Relaxed structures from a DFT study of the CsCl-type RuAl(110) / 7.9 Si atoms per nm² / CsCl-type RuAl(110) junction

They can include metastable forms and reference structures, such as a clean host or a free molecule. Learned potentials proposed many of the starting structures, and made any amorphous part.

The stack (Al51Ru51Si5), relaxed in r2SCAN under constraints:
107
Lattice="7.3069 0 0 2.4356 8.6113 0 0 0 35" pbc="T T F"
Ru 3.653 0 6.5
Al 6.089 0.861 6.5
Ru 1.218 1.722 6.5
Al 3.653 2.583 6.5
Ru 6.089 3.445 6.5
Al 1.218 4.306 6.5
Ru 3.653 5.167 6.5
Al 6.089 6.028 6.5
Ru 8.525 6.889 6.5
Al 3.653 7.75 6.5
Ru 0 0 8.609
Al 2.436 0.861 8.609
Ru 4.871 1.722 8.609
Al 7.307 2.583 8.609
Ru 2.436 3.445 8.609
Al 4.871 4.306 8.609
Ru 7.307 5.167 8.609
Al 2.436 6.028 8.609
Ru 4.871 6.889 8.609
Al 7.307 7.75 8.609
Al 6.092 0.858 10.703
Ru 1.213 1.723 10.714
Al 3.646 2.588 10.7
Ru 6.099 3.444 10.71
Al 8.517 4.309 10.721
Ru 3.645 5.171 10.703
Al 6.109 6.014 10.702
Ru 8.529 6.885 10.716
Al 3.643 7.758 10.696
Ru 6.085 8.609 10.706
Ru 0.003 0.006 12.843
Al 2.419 0.871 12.821
Ru 4.857 1.719 12.799
Al 7.309 2.586 12.835
Ru 2.409 3.429 12.837
Al 4.855 4.287 12.759
Al 2.428 6.026 12.826
Ru 4.908 6.874 12.785
Al 7.341 7.756 12.804
Ru 7.306 5.207 12.913
Al 3.696 7.701 14.735
Al 6.034 0.907 14.809
Si 6.02 6.046 14.801
Al 3.662 2.58 14.85
Al 1.258 4.279 14.898
Ru 3.671 5.147 14.945
Ru 6.113 3.502 14.976
Ru 6.105 8.585 14.973
Ru 8.53 6.905 15.246
Ru 1.169 1.676 15.286
Si 2.689 0.771 16.944
Si 2.602 5.743 16.947
Ru 4.814 6.914 16.909
Si 7.112 2.793 16.95
Al 4.897 4.306 16.968
Si 7.093 7.721 16.967
Al 2.577 8.479 16.957
Ru 1.177 1.67 18.614
Ru 8.58 6.941 18.657
Ru 3.668 0.01 18.921
Ru 6.107 3.427 18.935
Ru 3.639 5.13 18.948
Al 1.228 4.288 19.023
Al 6.095 6.013 19.023
Al 6.045 0.893 19.105
Al 3.653 2.573 19.058
Al 3.747 7.677 19.163
Al 2.423 0.859 21.085
Ru 4.859 1.7 21.119
Al 7.32 2.56 21.075
Ru 2.421 3.417 21.077
Al 4.873 4.284 21.123
Ru 7.327 5.166 21.057
Al 2.439 6.017 21.078
Ru 4.912 6.866 21.149
Al 7.345 7.724 21.078
Ru 2.449 8.599 21.06
Al 6.105 0.84 23.203
Ru 1.224 1.707 23.198
Al 3.654 2.574 23.209
Ru 6.104 3.425 23.2
Al 1.222 4.292 23.195
Ru 3.657 5.153 23.205
Al 6.117 5.999 23.218
Ru 8.539 6.873 23.193
Al 3.654 7.742 23.208
Ru 6.099 8.595 23.202
Al 2.445 0.846 25.3
Ru 4.881 1.707 25.3
Al 7.317 2.568 25.3
Ru 2.445 3.429 25.3
Al 4.881 4.29 25.3
Ru 7.317 5.151 25.3
Al 2.445 6.012 25.3
Ru 4.881 6.873 25.3
Al 7.317 7.735 25.3
Ru 2.445 8.596 25.3
Al 6.099 0.846 27.41
Ru 1.228 1.707 27.41
Al 3.663 2.568 27.41
Ru 6.099 3.429 27.41
Al 1.228 4.29 27.41
Ru 3.663 5.151 27.41
Al 6.099 6.012 27.41
Ru 8.535 6.873 27.41
Al 3.663 7.735 27.41
Ru 6.099 8.596 27.41

The stack (Al52Ru52Si5), relaxed in r2SCAN under constraints:
109
Lattice="7.3069 0 0 2.4356 8.6113 0 0 0 35" pbc="T T F"
Ru 3.653 0 6.5
Al 6.089 0.861 6.5
Ru 1.218 1.722 6.5
Al 3.653 2.583 6.5
Ru 6.089 3.445 6.5
Al 1.218 4.306 6.5
Ru 3.653 5.167 6.5
Al 6.089 6.028 6.5
Ru 8.525 6.889 6.5
Al 3.653 7.75 6.5
Ru 0 0 8.609
Al 2.436 0.861 8.609
Ru 4.871 1.722 8.609
Al 7.307 2.583 8.609
Ru 2.436 3.445 8.609
Al 4.871 4.306 8.609
Ru 7.307 5.167 8.609
Al 2.436 6.028 8.609
Ru 4.871 6.889 8.609
Al 7.307 7.75 8.609
Al 6.103 0.86 10.729
Ru 1.236 1.714 10.693
Al 3.652 2.581 10.712
Ru 6.067 3.448 10.693
Al 8.509 4.3 10.726
Ru 3.618 5.175 10.691
Al 6.084 6.019 10.723
Ru 8.523 6.887 10.729
Al 3.651 7.755 10.724
Ru 6.12 8.6 10.694
Al 2.508 0.806 12.709
Al 7.309 2.576 12.662
Al 4.784 4.358 12.71
Al 2.418 6.017 12.83
Al 7.314 7.751 12.828
Ru 0.027 0.049 12.928
Ru 4.896 1.775 12.904
Ru 2.412 3.387 12.903
Ru 7.269 5.105 12.914
Ru 4.86 6.885 12.855
Al 5.969 0.769 14.929
Al 1.262 1.576 14.935
Al 3.663 2.57 14.916
Al 6.043 3.585 14.905
Al 1.322 4.382 14.914
Al 6.095 6.211 14.885
Al 3.628 7.557 14.919
Ru 8.518 6.872 15.04
Ru 3.492 0.062 15.088
Ru 3.799 5.083 15.124
Ru 0.051 0.022 16.944
Ru 7.16 5.099 16.91
Ru 4.853 1.677 17.019
Ru 2.398 3.357 16.958
Si 2.316 5.966 17.016
Si 7.302 7.712 16.985
Al 7.27 2.556 17.111
Si 2.45 0.876 17.184
Si 4.791 4.138 17.167
Ru 8.495 6.916 18.933
Ru 3.589 5.165 18.951
Ru 6.133 8.571 18.998
Si 6.095 0.861 19.138
Ru 1.179 1.646 19.07
Ru 6.02 3.398 19.071
Al 8.461 4.266 19.097
Al 6.065 5.993 19.105
Al 3.658 7.711 19.091
Al 3.588 2.565 19.15
Ru 4.857 1.662 21.149
Ru 4.832 6.852 21.143
Ru 9.677 8.581 21.132
Al 2.401 0.82 21.185
Al 7.284 2.561 21.215
Ru 2.401 3.421 21.187
Al 4.834 4.273 21.182
Ru 7.282 5.134 21.172
Al 2.393 6.008 21.16
Al 7.267 7.684 21.198
Al 6.057 0.825 23.28
Ru 1.186 1.681 23.288
Al 3.62 2.545 23.281
Ru 6.047 3.409 23.288
Al 8.485 4.269 23.292
Ru 3.615 5.135 23.285
Al 6.05 5.993 23.276
Ru 8.495 6.853 23.291
Al 3.62 7.716 23.269
Ru 6.054 8.574 23.289
Al 2.397 0.822 25.383
Ru 4.833 1.683 25.383
Al 7.268 2.544 25.383
Ru 2.397 3.405 25.383
Al 4.833 4.266 25.383
Ru 7.268 5.127 25.383
Al 2.397 5.988 25.383
Ru 4.833 6.85 25.383
Al 7.268 7.711 25.383
Ru 9.704 8.572 25.383
Al 6.051 0.822 27.492
Ru 1.179 1.683 27.492
Al 3.615 2.544 27.492
Ru 6.051 3.405 27.492
Al 8.486 4.266 27.492
Ru 3.615 5.127 27.492
Al 6.051 5.988 27.492
Ru 8.486 6.85 27.492
Al 3.615 7.711 27.492
Ru 6.051 8.572 27.492

The stack (Al51Ru51Si5), relaxed in r2SCAN under constraints:
107
Lattice="7.3069 0 0 2.4356 8.6113 0 0 0 35" pbc="T T F"
Ru 3.653 0 6.5
Al 6.089 0.861 6.5
Ru 1.218 1.722 6.5
Al 3.653 2.583 6.5
Ru 6.089 3.445 6.5
Al 1.218 4.306 6.5
Ru 3.653 5.167 6.5
Al 6.089 6.028 6.5
Ru 8.525 6.889 6.5
Al 3.653 7.75 6.5
Ru 0 0 8.609
Al 2.436 0.861 8.609
Ru 4.871 1.722 8.609
Al 7.307 2.583 8.609
Ru 2.436 3.445 8.609
Al 4.871 4.306 8.609
Ru 7.307 5.167 8.609
Al 2.436 6.028 8.609
Ru 4.871 6.889 8.609
Al 7.307 7.75 8.609
Ru 3.655 0.003 10.709
Al 6.092 0.856 10.699
Ru 1.211 1.725 10.711
Al 3.641 2.594 10.693
Ru 6.095 3.445 10.713
Al 8.523 4.306 10.712
Ru 3.65 5.168 10.707
Al 6.102 6.02 10.697
Ru 8.526 6.881 10.713
Al 3.65 7.754 10.7
Al 2.401 0.873 12.811
Ru 4.845 1.741 12.783
Al 7.317 2.578 12.836
Ru 2.424 3.449 12.829
Al 4.879 4.312 12.801
Al 2.439 6.036 12.838
Ru 4.897 6.873 12.78
Al 7.33 7.745 12.816
Ru 9.731 8.605 12.824
Ru 7.333 5.182 12.858
Al 6.006 0.935 14.756
Al 3.644 2.571 14.849
Al 3.727 7.685 14.754
Al 1.225 4.326 14.892
Al 6.117 6.041 14.867
Ru 6.093 3.478 15.047
Ru 3.697 5.171 15.017
Ru 6.081 8.603 14.984
Ru 1.133 1.592 15.159
Ru 8.588 7.023 15.292
Al 0.043 0.086 16.943
Si 2.741 0.992 16.943
Si 7.385 2.941 16.943
Ru 2.468 3.399 16.943
Si 4.824 4.201 16.943
Si 2.525 5.811 16.943
Si 7.021 7.823 16.943
Ru 8.589 7.024 18.594
Ru 1.134 1.593 18.728
Ru 6.093 3.479 18.84
Ru 3.697 5.172 18.87
Ru 6.081 8.604 18.903
Al 3.644 2.571 19.038
Al 1.225 4.326 18.995
Al 6.118 6.042 19.02
Al 6.006 0.935 19.131
Al 3.727 7.686 19.133
Ru 7.333 5.183 21.029
Al 2.44 6.037 21.049
Al 2.402 0.874 21.076
Ru 4.845 1.743 21.104
Al 7.317 2.579 21.051
Ru 2.425 3.45 21.058
Al 4.879 4.313 21.086
Ru 4.898 6.874 21.107
Al 7.33 7.746 21.071
Ru 9.732 8.606 21.063
Ru 3.656 0.004 23.178
Al 6.093 0.858 23.188
Ru 1.212 1.727 23.176
Al 3.642 2.595 23.194
Ru 6.096 3.447 23.174
Al 8.524 4.308 23.175
Ru 3.651 5.17 23.18
Al 6.103 6.021 23.19
Ru 8.527 6.883 23.174
Al 3.651 7.756 23.187
Ru 0.001 0.002 25.278
Al 2.437 0.864 25.278
Ru 4.873 1.725 25.278
Al 7.308 2.586 25.278
Ru 2.437 3.447 25.278
Al 4.873 4.308 25.278
Ru 7.308 5.169 25.278
Al 2.437 6.03 25.278
Ru 4.873 6.891 25.278
Al 7.308 7.753 25.278
Ru 3.655 0.002 27.387
Al 6.09 0.864 27.387
Ru 1.219 1.725 27.387
Al 3.655 2.586 27.387
Ru 6.09 3.447 27.387
Al 1.219 4.308 27.387
Ru 3.655 5.169 27.387
Al 6.09 6.03 27.387
Ru 8.526 6.891 27.387
Al 3.655 7.753 27.387

The stack (Al51Ru51Si5), relaxed in r2SCAN under constraints:
107
Lattice="7.3069 0 0 2.4356 8.6113 0 0 0 35" pbc="T T F"
Ru 3.653 0 6.5
Al 6.089 0.861 6.5
Ru 1.218 1.722 6.5
Al 3.653 2.583 6.5
Ru 6.089 3.445 6.5
Al 1.218 4.306 6.5
Ru 3.653 5.167 6.5
Al 6.089 6.028 6.5
Ru 8.525 6.889 6.5
Al 3.653 7.75 6.5
Ru 0 0 8.609
Al 2.436 0.861 8.609
Ru 4.871 1.722 8.609
Al 7.307 2.583 8.609
Ru 2.436 3.445 8.609
Al 4.871 4.306 8.609
Ru 7.307 5.167 8.609
Al 2.436 6.028 8.609
Ru 4.871 6.889 8.609
Al 7.307 7.75 8.609
Al 6.083 0.865 10.697
Ru 1.221 1.721 10.704
Al 3.653 2.583 10.703
Ru 6.083 3.448 10.706
Al 8.52 4.31 10.699
Ru 3.659 5.168 10.714
Al 6.082 6.032 10.714
Ru 8.522 6.888 10.706
Al 3.67 7.736 10.693
Ru 6.085 8.606 10.711
Al 2.459 0.861 12.826
Ru 4.865 1.726 12.814
Al 7.295 2.591 12.801
Ru 2.427 3.466 12.806
Al 4.875 4.307 12.842
Ru 7.293 5.172 12.81
Al 2.438 6.023 12.815
Al 7.293 7.762 12.823
Ru 2.464 8.587 12.757
Ru 4.876 6.897 12.878
Al 6.169 0.812 14.72
Al 3.604 2.646 14.798
Al 8.513 4.301 14.843
Al 6.082 6.028 14.899
Al 3.663 7.764 14.896
Ru 1.228 1.735 14.975
Ru 8.51 6.891 14.951
Ru 6.047 3.361 15.083
Ru 3.64 5.186 15.164
Ru 3.708 0.12 15.252
Si 7.588 2.669 16.942
Si 4.991 4.493 16.926
Si 2.378 6.152 16.911
Ru 7.19 0.085 16.961
Si 2.183 0.835 16.954
Al 5.034 1.682 16.959
Ru 7.363 5.11 16.962
Si 7.379 7.514 16.955
Ru 3.689 0.045 18.668
Ru 5.971 3.383 18.777
Ru 1.238 1.778 18.916
Ru 8.604 6.838 18.921
Al 6.126 6.015 19.042
Al 3.673 7.78 19.034
Al 3.605 2.623 19.137
Al 8.512 4.301 19.085
Al 6.17 0.798 19.181
Ru 4.893 6.89 21.036
Al 2.458 0.846 21.084
Ru 4.865 1.703 21.08
Al 7.281 2.573 21.105
Ru 2.415 3.434 21.129
Al 4.884 4.285 21.073
Ru 7.302 5.154 21.091
Al 2.444 6.009 21.101
Al 7.322 7.738 21.079
Ru 2.475 8.575 21.133
Al 6.092 0.848 23.206
Ru 1.228 1.705 23.212
Al 3.673 2.561 23.214
Ru 6.095 3.427 23.203
Al 8.519 4.304 23.223
Ru 3.666 5.152 23.167
Al 6.094 6.006 23.201
Ru 8.525 6.876 23.206
Al 3.666 7.726 23.22
Ru 6.095 8.588 23.199
Al 2.442 0.844 25.301
Ru 4.878 1.705 25.301
Al 7.313 2.566 25.301
Ru 2.442 3.427 25.301
Al 4.878 4.288 25.301
Ru 7.313 5.149 25.301
Al 2.442 6.01 25.301
Ru 4.878 6.871 25.301
Al 7.313 7.733 25.301
Ru 2.442 8.594 25.301
Al 6.096 0.844 27.41
Ru 1.224 1.705 27.41
Al 3.66 2.566 27.41
Ru 6.096 3.427 27.41
Al 1.224 4.288 27.41
Ru 3.66 5.149 27.41
Al 6.096 6.01 27.41
Ru 8.531 6.871 27.41
Al 3.66 7.733 27.41
Ru 6.096 8.594 27.41

The stack (Al50Ru50Si5), relaxed in r2SCAN under constraints:
105
Lattice="7.3069 0 0 2.4356 8.6113 0 0 0 35" pbc="T T F"
Ru 3.653 0 6.5
Al 6.089 0.861 6.5
Ru 1.218 1.722 6.5
Al 3.653 2.583 6.5
Ru 6.089 3.445 6.5
Al 1.218 4.306 6.5
Ru 3.653 5.167 6.5
Al 6.089 6.028 6.5
Ru 8.525 6.889 6.5
Al 3.653 7.75 6.5
Ru 0 0 8.609
Al 2.436 0.861 8.609
Ru 4.871 1.722 8.609
Al 7.307 2.583 8.609
Ru 2.436 3.445 8.609
Al 4.871 4.306 8.609
Ru 7.307 5.167 8.609
Al 2.436 6.028 8.609
Ru 4.871 6.889 8.609
Al 7.307 7.75 8.609
Ru 3.651 0 10.705
Al 6.094 0.857 10.705
Ru 1.218 1.722 10.705
Al 3.649 2.588 10.705
Ru 6.091 3.444 10.705
Al 1.22 4.303 10.708
Ru 3.647 5.17 10.705
Al 6.089 6.028 10.705
Ru 8.531 6.886 10.705
Al 3.651 7.753 10.708
Al 2.414 0.876 12.805
Ru 4.871 1.722 12.798
Al 7.328 2.569 12.805
Ru 2.434 3.447 12.838
Al 4.859 4.316 12.79
Ru 7.315 5.17 12.814
Al 2.436 6.028 12.834
Ru 4.863 6.886 12.814
Al 7.32 7.74 12.79
Ru 2.437 8.609 12.838
Al 6.087 0.873 14.84
Al 3.655 2.572 14.84
Al 6.089 6.028 14.833
Al 1.219 4.311 14.853
Al 3.653 7.745 14.853
Ru 6.088 3.448 14.959
Ru 6.09 8.608 14.959
Ru 3.673 5.153 15.11
Ru 8.505 6.903 15.11
Ru 1.218 1.722 15.17
Si 2.577 0.761 16.867
Si 7.166 2.684 16.867
Si 4.996 4.211 16.867
Si 2.436 6.028 16.867
Si 7.182 7.845 16.867
Ru 1.218 1.722 18.564
Ru 3.673 5.153 18.624
Ru 8.505 6.903 18.624
Ru 6.088 3.448 18.775
Ru 6.09 8.608 18.775
Al 6.087 0.873 18.894
Al 3.655 2.572 18.894
Al 1.219 4.311 18.881
Al 6.089 6.028 18.901
Al 3.653 7.745 18.881
Al 2.414 0.876 20.929
Ru 4.871 1.722 20.936
Al 7.328 2.569 20.929
Ru 2.434 3.447 20.896
Al 4.859 4.316 20.944
Ru 7.315 5.17 20.92
Al 2.436 6.028 20.9
Ru 4.863 6.886 20.92
Al 7.32 7.74 20.944
Ru 2.437 8.609 20.896
Ru 3.651 0 23.029
Al 6.094 0.857 23.029
Ru 1.218 1.722 23.029
Al 3.649 2.588 23.029
Ru 6.092 3.444 23.029
Al 1.22 4.303 23.026
Ru 3.647 5.17 23.029
Al 6.089 6.028 23.029
Ru 8.531 6.886 23.029
Al 3.651 7.753 23.026
Ru 0 0 25.125
Al 2.436 0.861 25.125
Ru 4.871 1.722 25.125
Al 7.307 2.583 25.125
Ru 2.436 3.445 25.125
Al 4.871 4.306 25.125
Ru 7.307 5.167 25.125
Al 2.436 6.028 25.125
Ru 4.871 6.889 25.125
Al 7.307 7.75 25.125
Ru 3.654 0 27.234
Al 6.089 0.861 27.234
Ru 1.218 1.722 27.234
Al 3.654 2.583 27.234
Ru 6.089 3.445 27.234
Al 1.218 4.306 27.234
Ru 3.654 5.167 27.234
Al 6.089 6.028 27.234
Ru 8.525 6.889 27.234
Al 3.654 7.75 27.234

The stack (Al53Ru53Si5), relaxed in r2SCAN under constraints:
111
Lattice="7.3069 0 0 2.4356 8.6113 0 0 0 35" pbc="T T F"
Ru 3.653 0 6.5
Al 6.089 0.861 6.5
Ru 1.218 1.722 6.5
Al 3.653 2.583 6.5
Ru 6.089 3.445 6.5
Al 1.218 4.306 6.5
Ru 3.653 5.167 6.5
Al 6.089 6.028 6.5
Ru 8.525 6.889 6.5
Al 3.653 7.75 6.5
Ru 0 0 8.609
Al 2.436 0.861 8.609
Ru 4.871 1.722 8.609
Al 7.307 2.583 8.609
Ru 2.436 3.445 8.609
Al 4.871 4.306 8.609
Ru 7.307 5.167 8.609
Al 2.436 6.028 8.609
Ru 4.871 6.889 8.609
Al 7.307 7.75 8.609
Al 6.108 0.853 10.709
Ru 1.206 1.716 10.708
Al 3.626 2.585 10.69
Ru 6.049 3.464 10.688
Al 8.511 4.318 10.713
Ru 3.653 5.173 10.731
Al 6.103 6.025 10.718
Ru 8.544 6.894 10.74
Al 3.656 7.749 10.724
Ru 6.121 8.586 10.674
Al 2.517 0.772 12.645
Al 7.212 2.668 12.66
Ru 4.867 1.691 12.822
Al 4.876 4.304 12.845
Al 7.3 7.723 12.835
Ru 2.386 3.411 12.87
Ru 7.299 5.197 12.906
Al 2.436 6.03 12.871
Ru 4.886 6.872 12.871
Ru 0.019 0.043 12.971
Al 1.376 1.906 14.61
Si 5.863 0.799 14.707
Al 3.822 2.665 14.782
Al 8.506 4.494 14.931
Al 3.712 7.556 14.865
Al 6.087 6.041 14.98
Ru 6.225 3.211 15.118
Ru 3.69 5.054 15.088
Ru 3.557 0.177 15.242
Ru 8.53 7.037 15.271
Ru 0.329 0.8 16.369
Ru 2.456 2.935 16.947
Al 4.98 1.707 17.08
Ru 7.111 5.073 17.148
Si 4.78 4.365 17.173
Al 2.306 5.38 17.181
Ru 4.541 6.881 17.198
Al 6.992 7.537 17.271
Si 7.344 2.812 17.373
Si 2.567 0.615 17.476
Si 2.194 7.693 17.568
Ru 5.908 3.204 19.143
Ru 1.088 1.501 19.173
Ru 3.557 4.89 19.235
Ru 8.425 6.678 19.284
Al 3.496 2.36 19.449
Al 8.406 4.102 19.416
Al 5.96 5.821 19.383
Ru 6.001 8.403 19.377
Al 5.984 0.644 19.519
Al 3.633 7.47 19.594
Al 7.188 2.36 21.441
Al 2.315 0.649 21.489
Ru 4.755 1.512 21.486
Ru 2.298 3.217 21.466
Al 4.741 4.066 21.459
Ru 7.176 4.929 21.462
Al 2.324 5.791 21.471
Ru 4.791 6.624 21.531
Al 7.228 7.515 21.519
Ru 9.649 8.394 21.501
Al 5.971 0.627 23.6
Ru 1.097 1.497 23.596
Al 3.532 2.356 23.593
Ru 5.976 3.209 23.587
Al 8.409 4.074 23.589
Ru 3.54 4.929 23.593
Al 5.991 5.785 23.616
Ru 8.421 6.648 23.598
Al 3.541 7.517 23.605
Ru 5.971 8.379 23.596
Al 2.324 0.628 25.694
Ru 4.759 1.489 25.694
Al 7.195 2.351 25.694
Ru 2.324 3.212 25.694
Al 4.759 4.073 25.694
Ru 7.195 4.934 25.694
Al 2.324 5.795 25.694
Ru 4.759 6.656 25.694
Al 7.195 7.517 25.694
Ru 9.631 8.378 25.694
Al 5.977 0.628 27.803
Ru 1.106 1.489 27.803
Al 3.541 2.351 27.803
Ru 5.977 3.212 27.803
Al 8.413 4.073 27.803
Ru 3.541 4.934 27.803
Al 5.977 5.795 27.803
Ru 8.413 6.656 27.803
Al 3.541 7.517 27.803
Ru 5.977 8.378 27.803

One of the parted halves (Al27Ru27Si3), relaxed in r2SCAN with the first 20 atoms held:
57
Lattice="7.3069 0 0 2.4356 8.6113 0 0 0 35" pbc="T T F"
Ru 3.653 0 6.5
Al 6.089 0.861 6.5
Ru 1.218 1.722 6.5
Al 3.653 2.583 6.5
Ru 6.089 3.445 6.5
Al 1.218 4.306 6.5
Ru 3.653 5.167 6.5
Al 6.089 6.028 6.5
Ru 8.525 6.889 6.5
Al 3.653 7.75 6.5
Ru 0 0 8.609
Al 2.436 0.861 8.609
Ru 4.871 1.722 8.609
Al 7.307 2.583 8.609
Ru 2.436 3.445 8.609
Al 4.871 4.306 8.609
Ru 7.307 5.167 8.609
Al 2.436 6.028 8.609
Ru 4.871 6.889 8.609
Al 7.307 7.75 8.609
Ru 3.65 0.005 10.706
Al 6.096 0.857 10.7
Ru 1.225 1.72 10.71
Al 3.647 2.593 10.702
Ru 6.092 3.443 10.71
Al 1.22 4.299 10.711
Ru 3.643 5.171 10.707
Al 6.083 6.03 10.706
Ru 8.528 6.884 10.705
Al 3.657 7.748 10.711
Al 2.42 0.866 12.837
Ru 4.87 1.729 12.784
Al 7.321 2.565 12.816
Ru 2.432 3.436 12.843
Al 4.856 4.326 12.792
Ru 7.304 5.165 12.801
Al 2.438 6.029 12.835
Ru 4.879 6.896 12.832
Al 7.314 7.746 12.803
Ru 2.439 8.609 12.818
Al 6.068 0.837 14.835
Al 3.685 2.607 14.863
Ru 6.091 3.44 14.88
Al 8.507 4.269 14.861
Al 6.1 6.031 14.91
Al 3.649 7.749 14.876
Ru 3.633 0.001 14.95
Ru 3.65 5.188 15.045
Ru 8.537 6.899 14.981
Ru 1.192 1.689 15.186
Si 2.793 1.197 16.807
Si 2.206 5.67 16.777
Si 7.216 2.809 16.864
Al 4.831 4.127 16.931
Ru 5.046 1.624 16.987
Ru 7.293 5.165 16.991
Al 7.237 7.72 16.982

One of the parted halves (Al25Ru25Si2), relaxed in r2SCAN with the first 20 atoms held:
52
Lattice="7.3069 0 0 2.4356 8.6113 0 0 0 35" pbc="T T F"
Ru 0.002 0.003 25.372
Al 2.438 0.864 25.372
Ru 4.874 1.725 25.372
Al 7.309 2.586 25.372
Ru 2.438 3.447 25.372
Al 4.874 4.308 25.372
Ru 7.309 5.169 25.372
Al 2.438 6.03 25.372
Ru 4.874 6.892 25.372
Al 7.309 7.753 25.372
Ru 3.656 0.003 27.481
Al 6.091 0.864 27.481
Ru 1.22 1.725 27.481
Al 3.656 2.586 27.481
Ru 6.091 3.447 27.481
Al 1.22 4.308 27.481
Ru 3.656 5.169 27.481
Al 6.091 6.03 27.481
Ru 8.527 6.892 27.481
Al 3.656 7.753 27.481
Si 7.314 2.618 17.381
Si 7.311 7.733 17.382
Ru 3.606 0.037 19.008
Ru 1.275 1.702 19.007
Ru 6.037 3.49 19.014
Ru 8.587 6.859 19.015
Al 6.095 0.869 19.108
Al 3.656 2.609 19.08
Al 1.226 4.307 19.098
Ru 3.658 5.175 19.083
Al 6.09 6.043 19.099
Al 3.661 7.741 19.081
Al 7.31 2.6 21.125
Al 7.314 7.748 21.125
Ru 7.306 0.018 21.157
Al 2.44 0.868 21.233
Ru 4.882 1.718 21.157
Ru 2.427 3.45 21.177
Al 4.849 4.318 21.199
Ru 7.312 5.174 21.16
Al 2.468 6.03 21.2
Ru 4.89 6.898 21.177
Al 6.093 0.866 23.271
Ru 1.211 1.737 23.275
Al 3.658 2.584 23.272
Ru 6.096 3.444 23.266
Al 8.524 4.316 23.275
Ru 3.658 5.173 23.29
Al 6.099 6.029 23.275
Ru 8.526 6.901 23.266
Al 3.657 7.761 23.272
Ru 6.103 8.607 23.275

One of the parted halves (Al27Ru28Si4), relaxed in r2SCAN with the first 20 atoms held:
59
Lattice="7.3069 0 0 2.4356 8.6113 0 0 0 35" pbc="T T F"
Ru 3.653 0 6.5
Al 6.089 0.861 6.5
Ru 1.218 1.722 6.5
Al 3.653 2.583 6.5
Ru 6.089 3.445 6.5
Al 1.218 4.306 6.5
Ru 3.653 5.167 6.5
Al 6.089 6.028 6.5
Ru 8.525 6.889 6.5
Al 3.653 7.75 6.5
Ru 0 0 8.609
Al 2.436 0.861 8.609
Ru 4.871 1.722 8.609
Al 7.307 2.583 8.609
Ru 2.436 3.445 8.609
Al 4.871 4.306 8.609
Ru 7.307 5.167 8.609
Al 2.436 6.028 8.609
Ru 4.871 6.889 8.609
Al 7.307 7.75 8.609
Ru 3.647 0.005 10.701
Al 6.08 0.87 10.699
Ru 1.223 1.719 10.704
Al 3.647 2.588 10.731
Ru 6.083 3.449 10.707
Al 1.233 4.292 10.713
Ru 3.655 5.162 10.706
Al 6.088 6.03 10.706
Ru 8.527 6.885 10.702
Al 3.653 7.748 10.7
Al 2.442 0.865 12.824
Ru 4.875 1.725 12.834
Al 7.317 2.58 12.793
Al 4.864 4.308 12.825
Ru 7.327 5.157 12.796
Al 2.449 6.014 12.814
Ru 4.857 6.888 12.814
Al 7.283 7.758 12.788
Ru 9.722 8.61 12.789
Ru 2.442 3.452 12.889
Al 6.112 6.01 14.778
Al 3.625 7.783 14.808
Al 6.117 0.86 14.924
Ru 6.085 3.45 14.924
Ru 8.518 6.903 14.909
Ru 1.242 1.735 14.969
Al 3.66 2.573 14.962
Al 8.496 4.32 14.969
Ru 6.078 8.561 15.019
Ru 3.659 5.192 15.17
Si 2.468 0.99 16.879
Si 4.976 4.067 16.913
Si 2.181 6.095 16.875
Si 7.491 7.812 16.915
Ru 4.861 1.627 17.025
Al 7.276 2.59 16.961
Ru 7.066 5.412 17.003
Ru 2.667 8.491 17.035
Al 4.824 6.847 17.079

One of the parted halves (Al25Ru24Si), relaxed in r2SCAN with the first 20 atoms held:
50
Lattice="7.3069 0 0 2.4356 8.6113 0 0 0 35" pbc="T T F"
Ru 0.002 0.003 25.372
Al 2.438 0.864 25.372
Ru 4.874 1.725 25.372
Al 7.309 2.586 25.372
Ru 2.438 3.447 25.372
Al 4.874 4.308 25.372
Ru 7.309 5.169 25.372
Al 2.438 6.03 25.372
Ru 4.874 6.892 25.372
Al 7.309 7.753 25.372
Ru 3.656 0.003 27.481
Al 6.091 0.864 27.481
Ru 1.22 1.725 27.481
Al 3.656 2.586 27.481
Ru 6.091 3.447 27.481
Al 1.22 4.308 27.481
Ru 3.656 5.169 27.481
Al 6.091 6.03 27.481
Ru 8.527 6.892 27.481
Al 3.656 7.753 27.481
Ru 1.287 1.702 19.035
Ru 6.027 3.472 19.034
Ru 3.421 5.3 19.042
Ru 6.328 8.486 19.041
Al 6.173 0.975 19.085
Al 3.657 2.587 19.099
Al 8.448 4.199 19.085
Al 5.937 5.969 19.084
Si 8.528 6.892 19.142
Al 3.812 7.817 19.084
Al 2.466 0.856 21.122
Al 7.31 2.586 21.114
Al 4.846 4.317 21.122
Ru 7.331 5.221 21.119
Ru 9.723 8.563 21.119
Ru 4.887 1.724 21.186
Ru 2.425 3.448 21.186
Ru 4.874 6.892 21.182
Al 2.477 5.996 21.275
Al 7.27 7.788 21.274
Ru 3.635 0.013 23.295
Al 6.097 0.859 23.271
Ru 1.218 1.729 23.258
Al 3.656 2.586 23.268
Ru 6.094 3.444 23.258
Al 8.522 4.314 23.271
Ru 3.677 5.159 23.294
Al 6.1 6.028 23.275
Ru 8.527 6.892 23.281
Al 3.647 7.756 23.275
